Relaxed structures: P-3m1 La2O2S(0001) on Fm-3m GeTe(100)

6 cells of La2O2S(0001) on 5 of GeTe(100), with [11-20] along [011]; the film is strained by +4.0% and +0.1% in the plane and −1.6% along its normal. The learned potential PET-MAD placed the film on the substrate, for up to three pairs of terminations. DFT then relaxed up to 6 Å on each side of the interface, with the rest of the substrate held and the rest of the film rigid, and the same atoms of each slab alone.

The interface (40 Ge, 36 La, 36 O, 18 S and 40 Te atoms), relaxed in r2SCAN+rVV10:
170
Lattice="4.2036 0 0 0 21.0178 0 0 0 56" pbc="T T F"
Te 0.001 4.084 6.927
Te 0.001 8.287 6.927
Te 0.001 12.491 6.927
Te 0.001 16.695 6.927
Te 0.001 20.898 6.927
Ge 2.103 2.268 7.098
Ge 2.103 6.472 7.098
Ge 2.103 10.676 7.098
Ge 2.103 14.879 7.098
Ge 2.103 19.083 7.098
Ge 4.2 0.091 9.761
Ge 4.2 4.295 9.761
Ge 4.2 8.499 9.761
Ge 4.2 12.702 9.761
Ge 4.2 16.906 9.761
Te 2.103 2.001 9.88
Te 2.103 6.205 9.88
Te 2.103 10.408 9.88
Te 2.103 14.612 9.88
Te 2.103 18.815 9.88
Te 0 0 12.903
Ge 2.102 2.102 12.903
Te 0 4.204 12.903
Ge 2.102 6.305 12.903
Te 0 8.407 12.903
Ge 2.102 10.509 12.903
Te 0 12.611 12.903
Ge 2.102 14.713 12.903
Te 0 16.814 12.903
Ge 2.102 18.916 12.903
Ge 0 0 15.876
Te 2.102 2.102 15.876
Ge 0 4.204 15.876
Te 2.102 6.305 15.876
Ge 0 8.407 15.876
Te 2.102 10.509 15.876
Ge 0 12.611 15.876
Te 2.102 14.713 15.876
Ge 0 16.814 15.876
Te 2.102 18.916 15.876
Te 0 0 18.848
Ge 2.102 2.102 18.848
Te 0 4.204 18.848
Ge 2.102 6.305 18.848
Te 0 8.407 18.848
Ge 2.102 10.509 18.848
Te 0 12.611 18.848
Ge 2.102 14.713 18.848
Te 0 16.814 18.848
Ge 2.102 18.916 18.848
Ge 0 0 21.82
Te 2.102 2.102 21.82
Ge 0 4.204 21.82
Te 2.102 6.305 21.82
Ge 0 8.407 21.82
Te 2.102 10.509 21.82
Ge 0 12.611 21.82
Te 2.102 14.713 21.82
Ge 0 16.814 21.82
Te 2.102 18.916 21.82
Te 4.2 4.174 24.727
Te 4.201 16.813 24.701
Ge 2.099 18.97 24.72
Ge 2.098 2.283 24.789
Te 4.201 12.586 24.833
Ge 2.099 14.914 24.812
Ge 2.099 10.58 24.864
Te 4.201 20.965 24.901
Ge 2.098 6.284 25.046
Te 4.2 8.334 24.966
Ge 4.203 12.892 27.55
Ge 0 0.184 27.632
Te 2.099 2.093 27.636
Te 2.099 14.792 27.58
Ge 4.202 8.646 27.701
Te 2.1 10.534 27.723
Te 2.098 6.197 27.876
Ge 4.197 17.034 28.133
Ge 4.198 4.211 28.181
Te 2.097 18.998 28.345
O 4.194 16.672 29.943
O 4.194 4.058 30.101
O 2.088 0.66 30.671
O 2.088 7.646 30.686
O 4.192 10.993 30.657
O 2.09 14.252 30.724
La 4.192 6.586 30.936
La 2.091 2.9 30.969
La 2.091 16.478 31.001
La 4.19 20.566 30.965
La 2.09 9.931 31.097
La 4.191 13.239 31.108
S 2.089 19.148 32.776
S 4.191 1.755 32.886
S 2.089 5.171 32.856
S 4.191 8.663 33.009
S 4.192 15.662 33.028
S 2.089 12.145 33.067
La 2.089 0.505 34.848
La 4.191 4.043 34.846
La 2.089 7.534 34.842
La 4.191 17.99 34.837
La 4.191 11.009 34.862
La 2.089 14.49 34.863
O 2.09 2.855 35.471
O 4.191 6.358 35.471
O 2.09 9.861 35.471
O 4.191 13.364 35.471
O 2.09 16.867 35.471
O 4.191 20.37 35.471
O 2.086 0.488 37.227
O 4.188 3.991 37.227
O 2.086 7.494 37.227
O 4.188 10.997 37.227
O 2.086 14.5 37.227
O 4.188 18.003 37.227
La 2.089 2.84 37.845
La 4.191 6.343 37.845
La 2.089 9.846 37.845
La 4.191 13.349 37.845
La 2.089 16.852 37.845
La 4.191 20.355 37.845
S 4.19 1.671 39.759
S 2.088 5.174 39.759
S 4.19 8.677 39.759
S 2.088 12.18 39.759
S 4.19 15.683 39.759
S 2.088 19.186 39.759
La 2.09 0.503 41.671
La 4.191 4.006 41.671
La 2.09 7.509 41.671
La 4.191 11.012 41.671
La 2.09 14.515 41.671
La 4.191 18.017 41.671
O 2.09 2.855 42.291
O 4.191 6.358 42.291
O 2.09 9.861 42.291
O 4.191 13.364 42.291
O 2.09 16.867 42.291
O 4.191 20.37 42.291
O 2.086 0.488 44.046
O 4.188 3.991 44.046
O 2.086 7.494 44.046
O 4.188 10.997 44.046
O 2.086 14.5 44.046
O 4.188 18.003 44.046
La 2.086 2.845 44.662
La 4.188 6.348 44.662
La 2.086 9.851 44.662
La 4.188 13.354 44.662
La 2.086 16.857 44.662
La 4.188 20.36 44.662
S 4.186 1.68 46.596
S 2.084 5.183 46.596
S 4.186 8.686 46.596
S 2.084 12.189 46.596
S 4.186 15.692 46.596
S 2.084 19.195 46.596
La 2.086 0.523 48.535
La 4.188 4.026 48.535
La 2.086 7.529 48.535
La 4.188 11.032 48.535
La 2.086 14.535 48.535
La 4.188 18.038 48.535
O 2.089 2.827 49.077
O 4.191 6.33 49.077
O 2.089 9.833 49.077
O 4.191 13.336 49.077
O 2.089 16.839 49.077
O 4.191 20.342 49.077

The strained slab of P-3m1 La2O2S(0001) alone (36 La, 36 O and 18 S atoms), relaxed in r2SCAN+rVV10:
90
Lattice="4.2036 0 0 0 21.0178 0 0 0 32" pbc="T T F"
O 2.088 0.509 6.715
O 4.19 4.011 6.715
O 2.087 7.514 6.715
O 4.189 11.017 6.715
O 2.088 14.521 6.715
O 4.19 18.024 6.715
La 2.089 2.824 7.256
La 4.191 6.327 7.256
La 2.088 9.83 7.256
La 4.189 13.333 7.256
La 2.088 16.836 7.256
La 4.191 20.338 7.256
S 4.191 1.663 9.175
S 2.089 5.166 9.175
S 4.191 8.67 9.175
S 2.089 12.172 9.175
S 4.191 15.675 9.175
S 2.089 19.178 9.175
La 2.089 0.5 11.089
La 4.191 4.003 11.088
La 2.089 7.505 11.089
La 4.191 11.008 11.089
La 2.089 14.511 11.089
La 4.191 18.015 11.089
O 2.091 2.854 11.712
O 4.193 6.357 11.712
O 2.091 9.86 11.712
O 4.193 13.363 11.712
O 2.091 16.866 11.712
O 4.193 20.369 11.712
O 2.088 0.487 13.468
O 4.19 3.99 13.468
O 2.088 7.493 13.468
O 4.19 10.996 13.468
O 2.088 14.499 13.468
O 4.19 18.002 13.468
La 2.09 2.839 14.086
La 4.192 6.342 14.086
La 2.09 9.845 14.086
La 4.192 13.348 14.086
La 2.09 16.851 14.086
La 4.192 20.354 14.086
S 4.192 1.67 16
S 2.09 5.173 16
S 4.192 8.676 16
S 2.09 12.179 16
S 4.192 15.682 16
S 2.09 19.185 16
La 2.091 0.501 17.912
La 4.193 4.004 17.912
La 2.091 7.507 17.912
La 4.193 11.01 17.912
La 2.091 14.513 17.912
La 4.193 18.016 17.912
O 2.091 2.854 18.532
O 4.193 6.357 18.532
O 2.091 9.86 18.532
O 4.193 13.363 18.532
O 2.091 16.866 18.532
O 4.193 20.369 18.532
O 2.088 0.487 20.287
O 4.19 3.99 20.287
O 2.088 7.493 20.287
O 4.19 10.996 20.287
O 2.088 14.499 20.287
O 4.19 18.002 20.287
La 2.088 2.844 20.903
La 4.19 6.347 20.903
La 2.088 9.85 20.903
La 4.19 13.353 20.903
La 2.088 16.856 20.903
La 4.19 20.359 20.903
S 4.188 1.679 22.837
S 2.086 5.182 22.837
S 4.188 8.685 22.837
S 2.086 12.188 22.837
S 4.188 15.691 22.837
S 2.086 19.194 22.837
La 2.087 0.522 24.776
La 4.189 4.025 24.776
La 2.087 7.528 24.776
La 4.189 11.031 24.776
La 2.087 14.534 24.776
La 4.189 18.037 24.776
O 2.091 2.826 25.318
O 4.192 6.329 25.318
O 2.091 9.832 25.318
O 4.192 13.335 25.318
O 2.091 16.838 25.318
O 4.192 20.341 25.318
